Relaxed crystal structures

BaTbAgS3 (C2/m), relaxed in HSE06:
{"group": "C2/m", "cell": {"a": 17.592, "b": 4.066, "c": 8.573, "beta": 103.1}, "sites": [["Ag", "4i", 0.0199, 0, 0.7104], ["Ba", "4i", 0.3651, 0, 0.9297], ["Tb", "4i", 0.3363, 0, 0.419], ["S", "2a", 0, 0, 0], ["S", "2d", 0, 0.5, 0.5], ["S", "4i", 0.1745, 0, 0.368], ["S", "4i", 0.1766, 0, 0.8039]]}

TmAgS2 (I41md), relaxed in HSE06:
{"group": "I4_1md", "cell": {"a": 5.356, "c": 11.956}, "sites": [["Ag", "4a", 0, 0, 0], ["Tm", "4a", 0, 0, 0.4607], ["S", "4a", 0, 0, 0.2327], ["S", "4a", 0, 0, 0.6841]]}

DyAgSe2 (I41md), relaxed in HSE06:
{"group": "I4_1md", "cell": {"a": 5.656, "c": 12.42}, "sites": [["Ag", "4a", 0, 0, 0], ["Dy", "4a", 0, 0, 0.4616], ["Se", "4a", 0, 0, 0.2292], ["Se", "4a", 0, 0, 0.6902]]}

DyAgTe2 (P-421m), relaxed in HSE06:
{"group": "P-42_1m", "cell": {"a": 7.136, "c": 4.67}, "sites": [["Ag", "2a", 0, 0, 0], ["Dy", "2c", 0, 0.5, 0.2021], ["Te", "4e", 0.2015, 0.7015, 0.7161]]}

AgGaSe2 (I-42d), relaxed in HSEsol:
{"group": "I-42d", "cell": {"a": 5.94, "c": 10.952}, "sites": [["Ag", "4a", 0, 0, 0], ["Ga", "4b", 0, 0, 0.5], ["Se", "8d", 0.2807, 0.25, 0.125]]}
